Relaxed structures from a DFT study of interstitial H in amorphous In-Ga oxide (In:Ga = 1:1)

They can include metastable forms and reference structures, such as a clean host or a free molecule. Learned potentials proposed many of the starting structures, and made any amorphous part.

A periodic cell (Ga36HIn36O108, charge +1), relaxed in HSE06:
181
Lattice="13.1988 0 0 0 13.1988 0 0 0 13.1988" pbc="T T T"
O 6.253 3.534 0
Ga 7.412 12.274 0.085
In 12.351 9.657 0.2
In 7.022 7.559 0.253
In 4.881 10.037 0.264
Ga 6.055 1.739 0.437
O 0.631 3.815 0.416
Ga 10.454 12.948 0.379
Ga 5.062 4.828 0.484
O 9.031 6.932 0.628
O 2.325 6.198 0.654
O 3.019 9.066 0.681
O 11.77 11.719 0.847
H 3.989 0.709 1.005
O 1.507 11.901 1.004
In 12.377 4.982 1.243
O 12.959 1.157 1.273
In 8.94 2.855 1.309
O 10.976 3.436 1.268
O 6.577 9.24 1.386
O 5.864 6.141 1.531
O 9.675 0.88 1.607
O 4.614 1.104 1.627
O 4.02 11.285 1.621
Ga 13.149 12.571 1.697
O 3.864 4.123 1.798
O 0.533 9.41 1.793
O 12.009 6.871 1.867
Ga 10.215 7.478 1.912
O 10.712 9.244 1.888
Ga 2.308 10.338 1.865
O 7.002 12.289 1.881
O 7.117 2.005 2.071
Ga 11.971 2.309 2.327
In 2.838 5.913 2.639
Ga 3.907 2.498 2.665
O 8.348 4.167 2.913
Ga 13.165 8.002 2.865
O 12.974 3.74 3.034
Ga 6.959 9.228 3.147
In 5.277 11.99 3.057
In 8.281 0.237 3.171
O 2.34 1.835 3.34
Ga 5.884 6.275 3.406
O 1.12 6.747 3.523
O 12.949 12.285 3.478
O 9.824 6.832 3.589
O 4.23 7.081 3.63
In 10.639 10.283 3.646
Ga 6.906 3.103 3.66
O 2.43 10.152 3.723
O 11.396 1.562 3.833
O 9.921 12.234 3.753
Ga 1.251 3.234 3.923
O 7.088 7.553 3.863
O 5.101 2.573 4.031
O 5.57 10.071 3.986
Ga 9.359 5.12 4.073
O 8.553 9.724 4.148
O 2.537 4.514 4.237
O 12.492 9.024 4.26
O 6.155 4.815 4.546
O 4.273 12.976 4.547
Ga 11.466 12.991 4.458
O 7.981 1.845 4.583
In 3.962 8.925 4.73
In 0.672 10.801 4.652
O 6.927 12.411 4.656
O 10.569 4.21 5.086
In 2.556 0.781 5.208
In 8.765 7.797 5.228
O 0.789 2.318 5.492
In 4.287 3.801 5.54
O 11.636 11.062 5.463
In 11.898 2.595 5.598
In 1.402 6.223 5.561
O 8.518 5.791 5.712
O 2.532 7.987 5.839
In 7.701 10.819 5.793
O 1.435 12.436 5.86
Ga 5.542 12.948 5.899
O 11.533 0.501 6.141
O 0.052 4.737 6.329
Ga 7.757 1.843 6.414
Ga 6.918 5.203 6.534
O 10.275 8.333 6.525
In 12.156 9.053 6.451
O 3.242 2.208 6.604
O 6.019 1.324 6.697
O 2.927 5.07 6.713
O 5.53 6.718 6.682
O 4.943 9.507 6.656
O 0.809 10.083 6.682
O 8.111 3.572 6.831
Ga 9.768 4.341 6.761
O 7.691 8.873 6.841
O 0.222 7.435 7.065
O 5.525 4.144 7.163
O 6.42 11.714 7.234
O 4.007 12.625 7.227
In 1.549 3.408 7.276
O 9.158 11.298 7.253
In 11.115 12.099 7.336
O 10.996 3.027 7.42
Ga 6.051 8.28 7.487
Ga 1.893 8.698 7.452
Ga 1.724 11.62 7.455
O 8.75 0.898 7.64
Ga 4.07 6.12 7.702
Ga 4.713 10.961 7.82
In 12.386 5.807 7.973
O 10.321 5.532 8.059
O 2.915 10.338 8.103
In 4.562 1.231 8.247
In 9.435 9.33 8.221
O 11.539 10.19 8.262
O 7.321 5.552 8.43
O 2.954 7.437 8.419
Ga 10.202 1.769 8.454
In 7.862 12.399 8.702
O 0.982 4.838 8.839
O 11.289 0.342 8.925
O 1.067 2.165 8.984
Ga 5.888 4.236 9.016
O 0.871 12.162 8.996
Ga 8.892 6.106 9.123
O 4.476 2.975 9.281
O 5.925 8.188 9.324
O 4.609 5.565 9.4
O 1.144 9.058 9.409
O 9.401 7.787 9.608
O 6.261 0.377 9.656
O 8.273 10.489 9.722
O 4.956 10.785 9.715
Ga 1.491 0.549 9.795
O 12.556 6.841 9.84
In 1.514 6.875 9.773
O 3.336 0.531 9.885
In 12.822 10.445 9.935
O 9.583 2.547 9.998
Ga 0.76 3.638 10.212
In 2.972 9.818 10.221
O 6.825 3.454 10.438
O 8.898 13.076 10.415
Ga 10.732 13.16 10.637
In 6.606 9.644 10.665
In 7.779 1.593 10.751
In 4.946 6.957 10.824
O 11.161 11.387 10.79
O 8.995 5.451 10.893
O 12.373 3.173 11.04
In 4.822 12.632 11.001
In 3.929 2.68 11.192
O 2.939 7.823 11.204
In 10.463 3.883 11.364
O 1.094 5.499 11.37
O 1.893 2.948 11.543
In 9.528 10.347 11.526
O 0.969 0.285 11.591
Ga 12.712 6.537 11.645
O 3.198 11.291 11.712
In 9.69 7.27 11.802
Ga 7.43 4.472 11.851
O 0.458 10.509 11.862
O 8.123 8.787 11.957
O 10.977 8.885 12.029
O 6.403 5.999 12.092
O 5.431 8.556 12.109
O 11.176 0.81 12.211
O 3.87 4.598 12.248
O 6.149 11.358 12.245
O 4.743 1.166 12.285
Ga 1.55 11.881 12.341
O 11.333 5.647 12.42
In 13.191 1.937 12.539
O 8.817 3.433 12.551
O 0.299 7.853 12.638
O 7.384 0.842 12.713
Ga 2.048 4.63 12.736
Ga 2.104 7.809 12.946
O 9.136 11.728 13.038

A periodic cell (Ga36HIn36O108, charge +1), relaxed in r2SCAN:
181
Lattice="13.1988 0 0 0 13.1988 0 0 0 13.1988" pbc="T T T"
Ga 7.436 12.217 0.12
In 12.333 9.668 0.187
In 7.08 7.556 0.268
In 4.857 9.967 0.27
O 0.685 3.741 0.385
Ga 10.48 12.958 0.389
Ga 5.904 1.578 0.469
Ga 5.11 4.827 0.567
O 9.088 6.901 0.576
O 2.108 6.165 0.723
O 2.997 8.982 0.719
O 11.794 11.726 0.838
O 1.52 11.879 1.024
O 10.995 3.43 1.189
In 12.46 4.969 1.235
O 12.936 1.136 1.313
In 8.938 2.88 1.29
O 6.581 9.227 1.39
O 9.719 0.917 1.607
O 5.965 6.096 1.57
O 4.693 0.917 1.712
O 3.821 4.058 1.738
O 4.011 11.153 1.672
Ga 13.172 12.555 1.725
O 10.719 9.25 1.835
O 0.521 9.4 1.791
O 12.024 6.855 1.865
Ga 10.241 7.474 1.877
Ga 2.294 10.291 1.887
O 7.064 12.239 1.915
O 7.131 2.061 2.024
Ga 11.909 2.294 2.325
Ga 3.96 2.35 2.565
In 2.822 5.904 2.646
O 8.336 4.219 2.874
Ga 13.157 8 2.875
In 5.191 12.247 2.906
O 12.966 3.721 3.017
Ga 6.933 9.328 3.15
In 8.33 0.268 3.17
O 2.367 1.803 3.321
Ga 5.886 6.322 3.436
O 1.099 6.744 3.545
O 12.973 12.313 3.508
Ga 6.895 3.126 3.624
O 9.798 6.874 3.558
O 4.222 7.119 3.585
In 10.649 10.281 3.637
O 2.4 10.134 3.75
O 9.979 12.25 3.706
O 11.353 1.592 3.86
Ga 1.274 3.201 3.861
O 7.031 7.643 3.908
O 5.1 2.573 4.007
Ga 9.354 5.155 4.038
O 5.615 10.225 4.05
O 8.563 9.761 4.135
O 2.515 4.516 4.235
O 12.451 9.021 4.261
O 6.146 4.838 4.543
Ga 11.483 13.013 4.484
O 7.995 1.91 4.574
O 4.252 12.913 4.646
In 3.99 8.986 4.724
In 0.661 10.809 4.699
O 7.027 12.514 4.652
O 10.566 4.245 5.051
In 2.517 0.779 5.211
In 8.747 7.831 5.21
O 0.815 2.302 5.457
In 4.262 3.791 5.495
O 11.65 11.083 5.49
In 11.926 2.657 5.594
In 1.403 6.216 5.568
O 8.502 5.809 5.682
O 2.577 7.975 5.842
In 7.593 10.801 5.761
Ga 5.649 13.015 5.807
O 1.388 12.447 5.89
O 11.523 0.543 6.167
O 0.027 4.674 6.324
Ga 7.758 1.872 6.403
Ga 6.892 5.221 6.49
O 10.262 8.352 6.509
In 12.164 9.045 6.479
O 3.249 2.191 6.627
O 6 1.356 6.702
Ga 9.748 4.372 6.719
O 2.921 5.059 6.709
O 5.506 6.715 6.672
O 4.944 9.522 6.679
O 0.827 10.074 6.713
O 8.097 3.596 6.846
O 7.652 8.878 6.856
O 5.515 4.127 7.119
O 0.224 7.392 7.069
O 9.101 11.33 7.223
O 6.306 11.797 7.187
In 1.557 3.391 7.276
In 11.11 12.107 7.343
O 10.992 3.081 7.424
Ga 1.913 8.689 7.446
Ga 6.016 8.263 7.523
Ga 1.853 11.669 7.481
O 3.734 12.59 7.459
O 8.739 0.931 7.649
Ga 4.054 6.112 7.712
Ga 4.678 10.966 7.853
O 10.299 5.589 7.987
In 12.379 5.741 7.976
In 9.398 9.352 8.194
O 2.912 10.256 8.169
In 4.528 1.211 8.254
O 11.489 10.182 8.283
Ga 10.208 1.799 8.437
O 7.304 5.554 8.413
O 2.951 7.421 8.437
In 7.839 12.414 8.68
O 1.025 4.823 8.843
O 11.312 0.383 8.933
Ga 5.894 4.214 8.938
O 1.068 2.157 9.007
O 0.804 12.104 8.968
Ga 8.891 6.119 9.069
O 4.492 2.926 9.317
O 4.602 5.509 9.402
O 5.856 8.113 9.352
O 1.091 9.006 9.427
O 6.239 0.369 9.638
O 9.341 7.802 9.594
O 8.232 10.495 9.699
O 4.987 10.775 9.736
Ga 1.242 0.5 9.752
O 12.489 6.778 9.841
In 1.476 6.866 9.763
O 3.171 0.427 9.957
O 9.607 2.529 10.025
In 12.78 10.385 9.963
Ga 0.926 3.647 10.271
In 2.933 9.776 10.271
O 6.788 3.464 10.43
O 8.885 13.062 10.431
Ga 10.722 0.013 10.639
H 3.203 1.018 10.733
In 6.6 9.552 10.661
In 7.78 1.588 10.814
O 9.095 5.423 10.827
O 11.183 11.449 10.819
In 4.856 6.829 10.943
O 12.491 3.136 11.03
In 4.923 12.548 11.054
O 2.885 7.805 11.239
In 4.402 3.065 11.36
In 10.549 3.814 11.409
O 1.095 5.485 11.381
O 2.229 3.082 11.52
In 9.516 10.397 11.482
O 0.947 0.296 11.603
Ga 12.698 6.494 11.643
Ga 7.571 4.558 11.699
In 9.72 7.298 11.744
O 3.24 11.258 11.76
O 11.01 8.931 11.913
O 0.505 10.508 11.862
O 8.149 8.806 11.968
O 4.678 1.141 12.134
O 6.541 5.99 12.094
O 5.436 8.468 12.144
O 11.147 0.874 12.221
O 3.963 5.053 12.265
O 6.193 11.273 12.278
O 11.35 5.585 12.45
Ga 1.589 11.888 12.368
O 8.758 3.389 12.501
In 13.181 1.919 12.595
O 0.237 7.856 12.612
O 7.308 0.779 12.732
Ga 2.105 4.635 12.742
O 5.937 3.367 13.019
Ga 2.031 7.781 12.971
O 9.172 11.729 13.055

A periodic cell (Ga36HIn36O108, charge +1), relaxed in HSE06:
181
Lattice="13.1988 0 0 0 13.1988 0 0 0 13.1988" pbc="T T T"
Ga 7.407 12.23 0.116
In 12.333 9.667 0.184
In 7.085 7.538 0.275
In 4.887 9.93 0.304
O 0.66 3.746 0.357
Ga 10.45 12.945 0.395
Ga 5.881 1.592 0.465
Ga 5.096 4.826 0.569
O 9.088 6.909 0.586
O 2.113 6.169 0.727
O 3.003 8.983 0.702
O 11.762 11.716 0.848
O 1.487 11.868 0.997
O 11.001 3.411 1.22
In 12.442 4.956 1.219
O 12.932 1.126 1.299
In 8.944 2.87 1.313
O 6.595 9.198 1.407
O 9.655 0.888 1.6
O 5.976 6.079 1.575
O 3.984 11.178 1.603
O 4.668 0.948 1.711
O 3.812 4.073 1.749
Ga 13.149 12.544 1.712
O 0.518 9.38 1.769
O 12.023 6.829 1.88
Ga 10.244 7.463 1.891
O 10.729 9.231 1.866
Ga 2.281 10.291 1.854
O 7.016 12.266 1.91
O 7.105 2.103 2.002
Ga 11.964 2.304 2.338
Ga 3.95 2.373 2.584
In 2.811 5.907 2.653
O 8.371 4.188 2.913
Ga 13.154 7.997 2.872
In 5.133 12.245 2.871
O 13.006 3.728 3.001
In 8.307 0.234 3.175
Ga 6.912 9.329 3.177
O 2.371 1.83 3.372
Ga 5.888 6.324 3.44
O 12.958 12.284 3.491
Ga 6.897 3.124 3.623
O 1.112 6.765 3.558
O 9.787 6.862 3.566
O 4.221 7.114 3.573
In 10.647 10.273 3.639
O 2.392 10.141 3.717
O 9.971 12.233 3.697
O 11.388 1.572 3.848
Ga 1.276 3.226 3.914
O 7.016 7.652 3.938
O 5.093 2.615 4.014
O 5.532 10.223 3.962
Ga 9.375 5.144 4.067
O 8.552 9.756 4.153
O 2.522 4.538 4.255
O 12.465 9.036 4.253
Ga 11.477 12.988 4.468
O 7.959 1.864 4.561
O 6.166 4.85 4.55
O 4.285 12.937 4.63
In 3.972 8.988 4.7
In 0.675 10.817 4.684
O 7.065 12.457 4.682
O 10.594 4.229 5.07
In 2.556 0.794 5.228
In 8.748 7.825 5.218
O 0.793 2.334 5.496
In 4.273 3.808 5.516
O 11.636 11.078 5.483
In 11.903 2.598 5.611
In 1.422 6.238 5.576
O 8.528 5.812 5.701
O 2.585 7.991 5.842
In 7.683 10.811 5.808
Ga 5.672 12.972 5.805
O 1.429 12.454 5.861
O 11.512 0.512 6.151
O 0.064 4.738 6.343
Ga 7.75 1.859 6.397
Ga 6.914 5.209 6.491
O 10.265 8.38 6.502
In 12.168 9.065 6.459
O 3.244 2.211 6.635
O 6.003 1.319 6.699
Ga 9.774 4.357 6.732
O 2.945 5.068 6.724
O 5.526 6.704 6.705
O 4.957 9.52 6.661
O 0.834 10.096 6.692
O 8.122 3.583 6.8
O 7.673 8.885 6.87
O 5.549 4.104 7.121
O 0.23 7.438 7.064
O 6.334 11.772 7.199
In 1.554 3.425 7.285
O 9.129 11.329 7.273
In 11.123 12.101 7.348
O 10.979 3.037 7.425
Ga 1.906 8.702 7.441
O 3.766 12.591 7.438
Ga 6.027 8.272 7.516
Ga 1.865 11.678 7.461
O 8.714 0.927 7.662
Ga 4.063 6.127 7.732
Ga 4.69 10.958 7.842
O 10.336 5.565 8.003
In 12.405 5.79 7.975
O 2.918 10.266 8.147
In 4.547 1.213 8.247
In 9.423 9.345 8.213
O 11.514 10.185 8.268
O 7.343 5.526 8.409
O 2.936 7.423 8.434
Ga 10.18 1.784 8.46
In 7.834 12.402 8.701
O 11.283 0.364 8.937
Ga 5.914 4.215 8.942
O 1.02 4.84 8.858
O 0.812 12.136 8.938
O 1.06 2.182 9.005
Ga 8.918 6.11 9.069
O 4.535 2.913 9.331
O 5.857 8.117 9.348
O 4.628 5.513 9.407
O 1.111 9.037 9.433
O 6.228 0.346 9.646
O 9.369 7.791 9.591
Ga 1.254 0.525 9.738
O 8.23 10.481 9.717
O 4.984 10.763 9.732
O 12.515 6.809 9.839
In 1.482 6.89 9.777
O 3.174 0.443 9.925
In 12.798 10.419 9.938
O 9.595 2.522 10.046
In 2.959 9.775 10.244
Ga 0.907 3.659 10.275
O 6.823 3.463 10.426
O 8.868 13.074 10.426
Ga 10.701 13.177 10.642
H 3.233 1.011 10.711
In 6.595 9.542 10.66
In 7.751 1.578 10.803
O 9.098 5.427 10.831
O 11.141 11.408 10.776
O 12.474 3.144 11.042
In 4.867 6.825 10.952
In 4.905 12.537 11.058
O 2.901 7.814 11.231
In 4.375 3.065 11.36
In 10.533 3.821 11.406
O 1.091 5.508 11.383
O 2.224 3.111 11.509
In 9.504 10.368 11.505
O 0.942 0.318 11.583
Ga 12.697 6.512 11.64
Ga 7.574 4.552 11.707
O 3.189 11.281 11.692
In 9.706 7.287 11.758
O 0.439 10.549 11.856
O 8.136 8.782 11.959
O 10.975 8.911 11.975
O 4.648 1.136 12.114
O 6.545 5.986 12.098
O 5.443 8.461 12.149
O 11.144 0.828 12.22
O 3.955 5.06 12.269
O 6.164 11.268 12.29
Ga 1.564 11.899 12.341
O 11.355 5.59 12.435
O 8.774 3.429 12.541
In 13.155 1.911 12.586
O 0.251 7.871 12.596
O 7.268 0.782 12.715
Ga 2.091 4.647 12.737
O 5.897 3.367 12.994
Ga 2.04 7.776 12.963
O 9.137 11.728 13.04

A periodic cell (Ga36HIn36O108, charge +1), relaxed in r2SCAN:
181
Lattice="13.1988 0 0 0 13.1988 0 0 0 13.1988" pbc="T T T"
O 6.343 3.478 0.083
In 12.35 9.661 0.195
Ga 7.449 12.211 0.162
In 7.022 7.555 0.263
In 4.86 10.006 0.276
O 0.677 3.8 0.41
Ga 10.496 12.96 0.381
Ga 6.011 1.639 0.523
Ga 5.113 4.762 0.529
O 2.326 6.163 0.629
O 9.037 6.899 0.608
O 2.992 9.025 0.7
O 11.81 11.723 0.842
O 1.518 11.894 1.036
O 10.918 3.481 1.193
O 12.931 1.166 1.294
In 8.882 2.881 1.282
In 12.4 4.97 1.262
O 6.572 9.242 1.387
O 5.856 6.14 1.54
O 9.819 0.952 1.622
O 4.77 0.94 1.736
O 4.017 11.182 1.69
Ga 13.17 12.585 1.723
O 3.89 4.044 1.793
O 0.513 9.424 1.808
O 11.991 6.873 1.864
Ga 10.204 7.487 1.895
O 10.696 9.257 1.861
Ga 2.298 10.315 1.894
O 7.111 12.186 1.966
O 7.212 1.944 2.162
Ga 11.777 2.247 2.263
Ga 3.979 2.339 2.58
In 2.855 5.901 2.608
O 8.255 4.233 2.877
Ga 13.146 8.006 2.861
In 5.222 12.261 2.928
O 12.861 3.692 3.001
Ga 6.933 9.337 3.146
In 8.338 0.286 3.217
O 2.33 1.817 3.238
Ga 5.868 6.33 3.408
O 1.108 6.741 3.481
O 13.001 12.37 3.515
O 9.774 6.878 3.579
O 4.204 7.117 3.619
Ga 6.892 3.104 3.684
In 10.62 10.274 3.658
O 9.965 12.248 3.723
O 11.271 1.589 3.838
Ga 1.214 3.21 3.771
O 2.398 10.163 3.755
O 7.03 7.64 3.885
O 5.096 2.564 4.046
Ga 9.274 5.173 4.04
O 5.613 10.227 4.051
O 2.462 4.512 4.185
O 8.541 9.77 4.17
O 12.461 9.003 4.272
Ga 11.477 13.027 4.469
O 6.097 4.861 4.563
O 4.219 12.964 4.619
O 7.981 1.925 4.679
In 3.987 9 4.72
In 0.643 10.804 4.693
O 6.968 12.537 4.704
In 2.401 0.746 5.069
O 10.456 4.247 5.061
In 8.728 7.838 5.232
O 0.725 2.308 5.363
In 4.218 3.854 5.439
In 11.845 2.694 5.518
In 1.382 6.248 5.525
O 11.663 11.069 5.467
O 8.446 5.817 5.707
O 2.552 8.008 5.818
In 7.546 10.813 5.793
O 1.327 12.458 5.902
Ga 5.567 13.019 5.862
O 11.498 0.55 6.149
O 13.141 4.725 6.249
Ga 7.659 1.883 6.486
O 3.112 2.231 6.47
Ga 6.821 5.261 6.506
O 10.273 8.327 6.524
In 12.176 9.041 6.479
Ga 9.66 4.364 6.744
O 2.849 5.056 6.673
O 5.48 6.749 6.676
O 4.984 9.575 6.662
O 0.851 10.076 6.727
O 5.899 1.35 6.803
O 7.981 3.622 6.923
O 7.654 8.883 6.878
O 0.225 7.393 7.064
In 1.416 3.414 7.163
O 5.375 4.24 7.173
O 9.122 11.318 7.217
O 6.34 11.84 7.278
In 11.128 12.097 7.309
O 3.735 12.534 7.312
O 10.954 3.08 7.376
Ga 5.999 8.283 7.521
Ga 1.948 8.677 7.456
Ga 1.862 11.648 7.467
O 8.712 0.956 7.681
Ga 4.085 5.98 7.715
In 12.313 5.782 7.942
Ga 4.707 10.979 7.883
In 4.104 1.283 8.046
O 10.241 5.555 8.036
In 9.413 9.345 8.203
O 2.954 10.239 8.184
O 11.52 10.186 8.267
Ga 10.242 1.781 8.415
O 7.258 5.6 8.45
O 2.978 7.345 8.402
In 7.936 12.427 8.706
O 0.927 4.801 8.777
O 11.333 0.353 8.895
O 1.187 2.133 8.943
Ga 5.992 4.188 9.004
O 0.928 12.114 9.021
Ga 8.851 6.12 9.137
O 4.834 2.696 9.299
O 5.845 8.181 9.353
O 1.126 8.986 9.409
H 6.01 1.253 9.532
O 4.581 5.404 9.451
O 9.348 7.807 9.614
In 1.486 6.836 9.721
O 8.257 10.515 9.716
Ga 1.487 0.508 9.825
O 12.501 6.787 9.834
O 5.003 10.861 9.764
O 6.426 0.431 9.874
O 3.345 0.528 9.908
In 12.847 10.418 9.923
O 9.717 2.557 9.994
Ga 0.819 3.617 10.18
In 2.945 9.783 10.282
O 6.943 3.437 10.449
O 8.98 13.069 10.453
Ga 10.825 13.179 10.624
In 6.596 9.632 10.689
In 4.91 6.874 10.845
O 11.231 11.406 10.812
O 9.027 5.451 10.906
In 8.049 1.655 11.011
O 12.447 3.129 11.008
In 4.796 12.627 11.101
In 4.027 2.715 11.176
O 2.922 7.782 11.204
O 1.116 5.466 11.335
In 10.553 3.908 11.365
O 1.982 2.958 11.504
In 9.544 10.39 11.502
O 0.974 0.269 11.618
Ga 12.728 6.508 11.637
In 9.697 7.299 11.788
O 3.224 11.259 11.779
Ga 7.474 4.479 11.855
O 0.528 10.464 11.856
O 8.133 8.825 11.979
O 11.002 8.907 11.977
O 6.447 5.984 12.095
O 5.417 8.512 12.121
O 11.199 0.842 12.208
O 3.948 4.623 12.24
O 4.822 1.197 12.257
O 6.169 11.348 12.292
O 11.361 5.625 12.441
Ga 1.564 11.868 12.385
O 8.844 3.319 12.464
In 0.032 1.942 12.568
Ga 2.095 4.607 12.71
O 0.283 7.824 12.651
O 7.444 0.803 12.859
Ga 2.091 7.785 12.941
O 9.187 11.722 13.069

A periodic cell (Ga36HIn36O108, charge +1), relaxed in HSE06:
181
Lattice="13.1988 0 0 0 13.1988 0 0 0 13.1988" pbc="T T T"
O 6.305 3.477 0.069
Ga 7.418 12.216 0.149
In 12.352 9.657 0.186
In 7.026 7.539 0.268
In 4.884 9.974 0.306
O 0.646 3.8 0.378
Ga 10.462 12.941 0.38
Ga 5.99 1.645 0.522
Ga 5.087 4.755 0.547
O 2.322 6.159 0.635
O 9.037 6.908 0.617
O 2.999 9.021 0.684
O 11.776 11.709 0.838
O 1.481 11.878 1.002
O 10.946 3.452 1.221
In 12.39 4.974 1.231
O 12.944 1.154 1.268
In 8.918 2.847 1.315
O 6.58 9.212 1.399
O 5.869 6.123 1.546
O 9.736 0.892 1.615
O 3.982 11.209 1.619
O 4.748 0.972 1.743
Ga 13.143 12.569 1.7
O 3.876 4.063 1.823
O 0.508 9.401 1.781
O 11.988 6.854 1.881
Ga 10.203 7.479 1.91
O 10.697 9.242 1.894
Ga 2.281 10.312 1.858
O 7.051 12.198 1.949
O 7.201 1.96 2.15
Ga 11.899 2.289 2.282
Ga 3.974 2.361 2.607
In 2.843 5.912 2.617
O 8.3 4.194 2.912
Ga 13.142 8.005 2.861
In 5.161 12.251 2.895
O 12.931 3.727 2.982
In 8.294 0.253 3.203
Ga 6.907 9.339 3.17
O 2.336 1.85 3.299
Ga 5.869 6.333 3.415
O 1.119 6.764 3.499
O 12.963 12.329 3.486
O 9.76 6.864 3.586
O 4.204 7.119 3.605
Ga 6.903 3.094 3.686
O 2.38 10.167 3.719
In 10.609 10.273 3.66
O 9.935 12.234 3.732
O 11.329 1.578 3.807
Ga 1.232 3.248 3.844
O 7.014 7.65 3.913
O 5.521 10.223 3.956
O 5.098 2.602 4.058
Ga 9.3 5.157 4.071
O 2.483 4.546 4.219
O 8.524 9.768 4.184
O 12.471 9.021 4.263
Ga 11.459 13.009 4.438
O 6.118 4.874 4.573
O 4.247 12.984 4.604
O 7.956 1.876 4.67
In 3.962 9.005 4.692
In 0.646 10.814 4.674
O 6.985 12.48 4.721
In 2.447 0.765 5.097
O 10.492 4.228 5.081
In 8.726 7.835 5.237
O 0.71 2.347 5.412
In 11.823 2.623 5.545
In 4.241 3.875 5.463
In 1.405 6.27 5.537
O 11.648 11.066 5.461
O 8.475 5.82 5.725
O 2.566 8.019 5.823
In 7.64 10.837 5.835
O 1.365 12.464 5.865
Ga 5.585 12.985 5.86
O 11.482 0.523 6.12
O 13.189 4.791 6.274
Ga 7.663 1.872 6.482
O 3.119 2.248 6.49
Ga 6.851 5.248 6.521
O 10.272 8.36 6.512
In 12.176 9.061 6.456
O 4.996 9.579 6.641
O 2.881 5.066 6.695
O 5.512 6.74 6.715
O 0.857 10.096 6.699
O 5.912 1.32 6.797
Ga 9.695 4.354 6.759
O 8.016 3.61 6.882
O 7.674 8.9 6.885
O 0.232 7.443 7.062
In 1.426 3.449 7.181
O 5.413 4.22 7.181
O 9.15 11.324 7.264
O 6.367 11.821 7.292
In 11.14 12.095 7.309
O 3.769 12.544 7.289
O 10.948 3.04 7.386
Ga 1.869 11.654 7.441
Ga 6.014 8.303 7.507
Ga 1.936 8.69 7.451
O 8.698 0.951 7.695
Ga 4.099 6.005 7.732
In 12.347 5.828 7.945
Ga 4.717 10.977 7.867
In 4.142 1.292 8.04
O 10.285 5.539 8.049
In 9.434 9.339 8.218
O 11.542 10.189 8.248
O 2.957 10.252 8.156
Ga 10.217 1.771 8.446
O 2.968 7.356 8.402
O 7.3 5.563 8.456
In 7.93 12.426 8.728
O 0.928 4.814 8.797
O 11.31 0.338 8.896
O 1.157 2.15 8.934
Ga 5.997 4.188 9.019
O 0.923 12.137 8.98
Ga 8.884 6.106 9.143
O 4.826 2.705 9.32
O 5.859 8.201 9.345
O 1.147 9.014 9.411
O 4.611 5.429 9.456
H 6 1.248 9.566
O 9.374 7.797 9.609
In 1.504 6.856 9.738
O 8.258 10.511 9.732
Ga 1.485 0.523 9.796
O 12.536 6.816 9.831
O 4.992 10.852 9.755
O 6.405 0.42 9.887
O 3.34 0.534 9.874
In 12.858 10.439 9.897
O 9.704 2.559 10.018
Ga 0.794 3.616 10.177
In 2.971 9.784 10.248
O 8.964 13.091 10.445
O 6.957 3.432 10.457
Ga 10.805 13.143 10.624
In 6.593 9.643 10.692
In 4.945 6.901 10.832
O 11.19 11.365 10.763
O 9.036 5.452 10.916
In 8.04 1.658 11.023
O 12.425 3.142 11.019
In 4.766 12.622 11.097
In 3.998 2.698 11.184
O 2.947 7.792 11.195
O 1.121 5.486 11.337
In 10.533 3.911 11.378
O 1.962 2.96 11.488
In 9.536 10.358 11.518
O 0.962 0.281 11.584
Ga 12.732 6.518 11.63
O 3.17 11.278 11.709
In 9.683 7.288 11.8
O 0.46 10.497 11.843
Ga 7.452 4.462 11.883
O 8.122 8.803 11.967
O 10.973 8.886 12.028
O 6.447 5.987 12.092
O 5.429 8.516 12.121
O 11.192 0.799 12.205
O 4.788 1.181 12.255
O 3.925 4.583 12.265
O 6.136 11.338 12.292
O 11.371 5.626 12.432
Ga 1.534 11.874 12.351
In 0.016 1.933 12.545
O 8.84 3.333 12.505
O 0.299 7.833 12.631
Ga 2.078 4.605 12.706
O 7.403 0.801 12.841
Ga 2.103 7.774 12.931
O 9.149 11.715 13.043
